Relaxed point defects in In7AlSb8 (F-43m)

Each is one defect in a periodic cell, named by the atoms that it adds and removes. Nearby atoms may have rearranged, and its site needn't be the most stable one. Unless it was free, the lattice is the bulk crystal's, which may come from another functional.

One interstitial Zn atom (Al4In28Sb32Zn, charge +2), loosely relaxed in HSE06:
65
Lattice="0 12.9466 0 -12.9466 0 0 0 0 12.9466" pbc="T T T"
In -9.715 3.247 0.005
In -3.249 9.719 0.004
Sb -11.387 4.92 1.541
Sb -1.566 8.043 1.535
Sb -8.066 1.55 1.55
Sb -1.624 1.597 1.599
Sb -4.914 4.89 1.582
Sb -8.118 8.097 1.592
Sb -11.367 11.346 1.587
Sb -4.939 11.367 1.551
Zn -3.277 3.242 3.104
In -9.746 0.005 3.213
In -12.86 3.206 3.216
In -6.571 3.243 3.224
In -9.701 6.454 3.21
In -3.27 6.56 3.213
In -6.474 9.681 3.215
In -0.017 9.712 3.205
In -3.227 12.838 3.228
Sb -4.836 1.626 4.832
Sb -1.663 4.809 4.807
Sb -11.325 8.095 4.799
Sb -8.132 11.297 4.795
Sb -11.399 1.526 4.925
Sb -8.068 4.908 4.919
Sb -4.954 8.025 4.923
Sb -1.562 11.345 4.918
In -12.933 6.527 6.445
In -9.747 3.232 6.453
Al -6.504 6.46 6.482
In -9.731 9.7 6.473
In -3.275 9.704 6.451
In -6.571 12.894 6.46
Al -0.02 12.919 6.479
In -3.245 3.232 6.564
Sb -1.566 1.541 8.048
Sb -4.935 4.911 8.049
Sb -8.057 8.038 8.027
Sb -11.392 11.369 8.031
Sb -8.112 1.63 8.067
Sb -11.367 4.858 8.052
Sb -1.652 8.084 8.058
Sb -4.878 11.342 8.057
In -3.274 0.012 9.692
In -6.473 3.214 9.696
In -0.014 3.237 9.685
In -9.747 6.488 9.675
In -3.234 6.453 9.691
In -6.495 9.715 9.685
In -0.003 9.685 9.677
In -9.707 12.921 9.688
Sb -11.31 1.646 11.29
Sb -8.132 4.831 11.273
Sb -4.832 8.11 11.29
Sb -1.663 11.302 11.272
Sb -4.949 1.538 11.383
Sb -1.558 4.912 11.362
Sb -11.405 8.031 11.366
Sb -8.051 11.372 11.368
In -6.57 6.553 12.804
In -12.919 12.901 12.801
In -3.266 3.248 12.853
Al -0.01 6.473 12.929
In -9.745 9.721 12.914
Al -6.507 12.929 12.944

One interstitial Zn atom (Al4In28Sb32Zn, charge +1, atomic moments summing to 0.6 μB), loosely relaxed in HSE06:
65
Lattice="0 12.9466 0 -12.9466 0 0 0 0 12.9466" pbc="T T T"
Sb -8.072 1.555 1.535
Sb -11.387 4.918 1.532
Sb -1.573 8.049 1.53
Sb -4.936 11.363 1.535
Sb -1.622 1.597 1.586
Sb -4.897 4.872 1.582
Sb -8.115 8.098 1.592
Sb -11.342 11.326 1.592
In -9.738 0.008 3.213
In -12.886 3.223 3.214
In -6.555 3.23 3.221
Zn -3.256 3.244 3.161
In -9.721 6.47 3.21
In -3.26 6.545 3.213
In -6.48 9.694 3.213
In -0.012 9.707 3.207
In -3.251 12.871 3.22
Sb -1.638 4.845 4.831
Sb -11.342 8.089 4.821
Sb -8.128 11.307 4.806
Sb -11.399 1.537 4.915
Sb -4.886 1.593 4.857
Sb -8.07 4.916 4.897
Sb -4.949 8.033 4.912
Sb -1.568 11.359 4.897
In -9.736 3.237 6.446
In -3.262 9.709 6.445
In -3.255 3.229 6.527
In -12.941 6.504 6.479
Al -6.507 6.465 6.469
In -9.732 9.703 6.459
In -6.552 12.894 6.478
Al -0.022 12.925 6.469
Sb -1.569 1.551 8.035
Sb -4.934 4.916 8.034
Sb -8.061 8.041 8.021
Sb -11.391 11.373 8.022
Sb -8.117 1.628 8.071
Sb -11.344 4.855 8.068
Sb -1.641 8.099 8.068
Sb -4.868 11.327 8.069
In -3.264 0.009 9.688
In -6.476 3.222 9.688
In -0.007 3.233 9.684
In -9.737 6.485 9.684
In -3.245 6.47 9.686
In -6.495 9.707 9.684
In 0 9.694 9.684
In -9.721 12.934 9.688
Sb -11.335 1.622 11.301
Sb -8.123 4.84 11.277
Sb -1.566 4.913 11.345
Sb -4.861 8.093 11.299
Sb -1.647 11.31 11.278
Sb -4.947 1.54 11.368
Sb -11.404 8.03 11.367
Sb -8.056 11.373 11.355
In -9.725 3.239 12.926
In -3.255 3.239 12.858
In -6.554 6.512 12.859
Al -0.019 6.47 12.924
In -9.733 9.71 12.913
In -3.254 9.712 12.923
In -12.932 12.889 12.862
Al -6.508 12.928 12.933

One interstitial Zn atom (Al4In28Sb32Zn), relaxed in HSE06:
65
Lattice="0 12.9466 0 -12.9466 0 0 0 0 12.9466" pbc="T T T"
In -6.498 6.488 0.011
Sb -8.098 1.501 1.46
Sb -11.401 4.914 1.548
Sb -1.516 8.091 1.488
Sb -1.637 1.637 1.617
Sb -4.878 4.87 1.642
Sb -8.118 8.115 1.621
Sb -11.337 11.341 1.596
Sb -4.911 11.398 1.552
In -6.605 3.166 3.146
In -9.74 0.014 3.222
In -3.258 0.02 3.236
In -0.013 3.256 3.238
In -9.761 6.493 3.217
In -3.189 6.598 3.171
In -0.005 9.738 3.22
In -6.491 9.752 3.221
Zn -4.855 4.829 4.844
Sb -8.109 11.362 4.841
Sb -11.401 1.57 4.895
Sb -4.874 1.666 4.857
Sb -8.098 4.9 4.864
Sb -1.657 4.87 4.858
Sb -11.358 8.111 4.853
Sb -4.913 8.101 4.891
Sb -1.574 11.397 4.887
Al -6.412 6.397 6.392
In -6.489 0.026 6.472
In -9.743 3.247 6.458
In -0.025 6.491 6.476
In -9.693 9.704 6.467
In -3.245 9.753 6.468
Al -12.917 12.911 6.455
In -3.162 3.169 6.588
Sb -7.995 8.024 7.97
Sb -11.363 11.366 8.025
Sb -1.478 1.501 8.08
Sb -8.109 1.647 8.09
Sb -11.333 4.885 8.087
Sb -4.887 4.899 8.08
Sb -1.644 8.113 8.094
Sb -4.861 11.361 8.092
In -9.717 0.006 9.691
In -3.241 0.014 9.721
In -6.478 3.244 9.727
In -12.93 3.256 9.714
In -9.687 6.519 9.67
In -3.24 6.493 9.742
In -12.942 9.719 9.694
In -6.496 9.704 9.67
Sb -11.339 1.616 11.322
Sb -8.106 4.883 11.316
Sb -4.881 8.109 11.336
Sb -1.618 11.336 11.318
Sb -8.052 11.367 11.34
Sb -4.914 1.568 11.383
Sb -1.571 4.911 11.378
Sb -11.377 8.041 11.352
In -0.022 0.018 12.945
In -9.734 3.255 12.914
In -3.259 3.256 12.944
Al -12.931 6.47 12.906
In -9.722 9.719 12.917
In -3.251 9.738 12.925
Al -6.479 12.91 12.895
